Relaxed structures from a DFT study of Ru(acac)3 adsorbed on amorphous Si3N4 with 4.3 NH2 and 4.3 NH per nm²

They can include metastable forms and reference structures, such as a clean host or a free molecule. Learned potentials proposed many of the starting structures, and made any amorphous part.

A slab (C15H77N92O6RuSi62, net moment 1 μB), relaxed in r2SCAN+rVV10 with the first 78 atoms held:
253
Lattice="14.8504 0 0 -0.2059 15.6823 0 0 0 33" pbc="T T F"
H 13.02 4.703 5
H 5.492 12.544 5
H 11.577 2.737 5.169
H 2.224 5.796 5.18
H 4.048 10.578 5.169
H 9.546 13.637 5.18
H 4.895 0.087 5.398
H 6.408 2.757 5.417
H 12.217 7.928 5.398
H 13.73 10.598 5.417
H 0.223 4.558 5.589
H 7.545 12.399 5.589
H 4.157 3.87 5.727
H 11.479 11.711 5.727
H 0.017 7.137 5.786
H 7.34 14.978 5.786
Si 12.192 3.86 5.898
Si 4.664 11.701 5.898
H 9.923 7.277 6.009
H 2.395 15.118 6.009
H 13.265 0.943 6.179
H 5.737 8.784 6.179
N 12.342 7.451 6.282
N 4.814 15.292 6.282
H 1.965 1.413 6.474
N 8.97 2.868 6.483
N 0.587 4.529 6.536
Si 2.178 5.07 6.478
H 9.287 9.254 6.474
N 1.441 10.709 6.483
N 7.909 12.37 6.536
Si 9.501 12.911 6.478
N 3.631 4.099 6.553
H 8.647 6.42 6.608
H 5.314 6.986 6.606
N 10.953 11.94 6.553
H 1.118 14.262 6.608
H 12.636 14.827 6.606
Si 7.124 2.7 6.714
N 10.98 4.927 6.706
Si 14.446 10.541 6.714
N 3.452 12.768 6.706
N 5.484 6.014 6.828
N 12.807 13.855 6.828
Si 10.975 6.671 6.867
Si 13.918 7.426 6.882
Si 3.447 14.512 6.867
Si 6.389 15.267 6.882
N 8.33 5.551 7.019
N 0.802 13.392 7.019
N 13.073 3.293 7.276
N 5.545 11.134 7.276
N 2.119 1.667 7.433
Si 9.514 4.366 7.401
N 9.441 9.508 7.433
Si 1.986 12.207 7.401
N 6.909 1.189 7.522
Si 13.011 1.568 7.501
N 14.232 9.03 7.522
Si 5.483 9.409 7.501
Si 4.238 5.205 7.707
Si 11.56 13.046 7.707
Si 14.318 4.451 7.774
Si 6.811 5.541 7.783
N 2.79 6.118 7.84
Si 6.79 12.292 7.774
Si 14.133 13.382 7.783
N 10.112 13.959 7.84
Si 9.845 1.893 7.914
N 6.641 3.792 7.904
Si 2.317 9.735 7.914
N 13.963 11.633 7.904
N 11.346 1.037 7.985
N 3.818 8.878 7.985
N 14.023 6.166 8.137
N 6.495 14.007 8.137
N 10.729 7.092 8.543
N 3.201 14.934 8.543
Si 3.142 1.028 8.625
N 14.39 1.174 8.556
Si 0.965 2.198 8.615
Si 10.461 8.867 8.63
N 6.86 9.009 8.561
Si 8.285 10.034 8.617
N 9.849 3.391 8.785
Si 2.904 7.545 8.84
N 2.33 11.233 8.789
Si 10.225 15.386 8.837
N 9.029 0.711 8.896
N 1.5 8.551 8.893
N 4.63 1.682 8.994
Si 5.543 3.097 9.038
N 0.442 3.79 9.002
N 11.945 9.527 8.999
Si 12.864 10.939 9.041
N 7.771 11.632 8.997
Si 7.382 1.084 9.216
Si 14.704 8.926 9.219
N 4.677 4.534 9.342
N 6.419 6.386 9.318
N 12 12.379 9.342
N 13.731 14.243 9.306
N 2.159 1.875 9.8
Si 13.8 6.34 9.825
N 9.471 9.708 9.81
Si 6.276 14.185 9.824
Si 14.512 0.042 9.891
Si 6.984 7.874 9.899
N 6.786 2.482 10.098
Si 11.026 6.259 10.106
N 14.101 10.322 10.108
Si 3.502 14.102 10.1
N 13.678 7.95 10.248
N 6.362 0.112 10.256
N 12.513 5.323 10.294
N 4.986 13.168 10.271
Si 10.177 3.413 10.441
Si 2.656 11.259 10.45
Si 5.716 5.372 10.512
N 3.529 7.372 10.457
Si 13.041 13.225 10.501
N 10.841 15.206 10.457
Si 4.932 1.018 10.611
Si 0.698 4.344 10.627
N 0.398 5.978 10.583
N 8.422 7.309 10.624
Si 12.254 8.859 10.616
Si 8.029 12.18 10.621
N 7.722 13.816 10.591
N 0.904 15.159 10.592
N 11.701 2.643 10.787
N 9.956 5.091 10.759
N 4.183 10.509 10.831
N 2.433 12.939 10.762
N 11.075 7.676 11.137
N 3.552 15.519 11.137
N 2.305 4.336 11.24
N 9.633 12.168 11.244
N 13.694 0.754 11.264
Si 11.941 0.943 11.265
Si 2.692 2.675 11.255
N 6.16 8.589 11.267
Si 4.409 8.792 11.275
Si 10.015 10.501 11.268
N 14.493 12.616 11.342
Si 12.718 3.948 11.394
N 7.163 4.754 11.378
Si 8.522 5.782 11.429
Si 5.213 11.825 11.399
Si 0.996 13.639 11.407
N 9.086 2.669 11.533
Si 7.444 3.072 11.542
Si 3.097 5.929 11.546
H 0.572 6.471 11.454
N 1.551 10.489 11.509
Si -0.079 10.938 11.54
Si 10.428 13.762 11.542
H 7.858 14.302 11.471
N 4.34 2.34 11.583
N 14.387 3.478 11.598
N 11.66 10.167 11.599
N 6.875 11.305 11.582
Si 2.142 0.13 11.815
Si 9.468 7.955 11.842
N 4.749 5.654 11.904
N 12.08 13.503 11.897
Si 14.694 1.89 12.24
H 9.49 2.026 12.206
Si 7.167 9.721 12.226
H 1.973 9.937 12.249
N 1.616 1.71 12.29
N 8.942 9.54 12.32
H 4.807 2.641 12.431
H 12.152 10.487 12.427
H 5.041 5.089 12.691
H 12.414 13.017 12.716
N 2.121 6.509 12.812
N 9.464 14.321 12.839
N 11.344 0.935 12.903
N 9.017 6.631 12.884
N 3.803 8.784 12.905
N 1.466 14.499 12.864
N 6.742 2.493 13.034
N 12.201 4.383 12.984
H 14.213 7.493 12.986
N 4.79 12.413 12.962
N 14.075 10.502 13.071
H 3.864 12.798 13.082
H 6.789 1.49 13.18
H 11.212 4.409 13.18
H 2.176 7.457 13.15
H 9.524 15.261 13.198
H 12.876 6.409 13.293
H 11.621 0.103 13.414
H 11.761 1.72 13.398
H 1.575 5.899 13.404
H 4.018 7.94 13.425
H 4.218 9.556 13.42
H 14.257 9.577 13.438
H 8.948 13.672 13.41
H 9.643 6.242 13.575
H 2.048 14.118 13.596
C 13.434 7.254 13.715
H 5.054 11.834 13.748
H 7.149 2.941 13.847
H 12.719 3.977 13.753
H 12.76 8.101 13.836
N 6.525 9.65 13.836
H 14.291 11.18 13.791
N 14.089 1.801 13.855
H 14.009 0.849 14.194
H 6.355 8.703 14.154
H 4.069 1.589 14.479
H 14.679 2.317 14.506
H 7.139 10.092 14.51
H 2.339 1.188 14.647
H 5.336 6.317 14.586
O 0.064 5.889 14.909
C 14.052 6.822 15.001
C 3.177 1.717 15.093
H 4.836 3.786 15.08
C 2.827 3.16 15.289
C 3.837 4.117 15.34
O 1.572 3.404 15.447
C 4.877 6.385 15.576
C 3.687 5.472 15.692
H 4.575 7.412 15.778
H 3.38 1.288 16.081
O 2.623 6.006 16.129
H 12.922 8.234 16.113
C 13.67 7.458 16.197
H 5.637 6.094 16.306
H 12.504 1.92 16.384
Ru 0.927 4.98 16.494
O 14.064 3.979 16.69
C 12.611 2.297 17.405
C 13.924 3.016 17.518
C 14.222 7.247 17.456
H 11.794 3.001 17.573
O 0.28 6.39 17.745
H 12.527 1.472 18.109
O 1.82 4.122 18.06
H 12.996 8.788 18.348
C 0.013 2.612 18.474
C 13.782 8.086 18.619
C 1.277 3.168 18.713
H 14.639 8.636 19.012
H 14.575 1.788 19.112
H 3.096 2.339 19.45
H 13.428 7.434 19.42
C 2.119 2.636 19.837
H 1.654 1.79 20.338
H 2.294 3.432 20.563
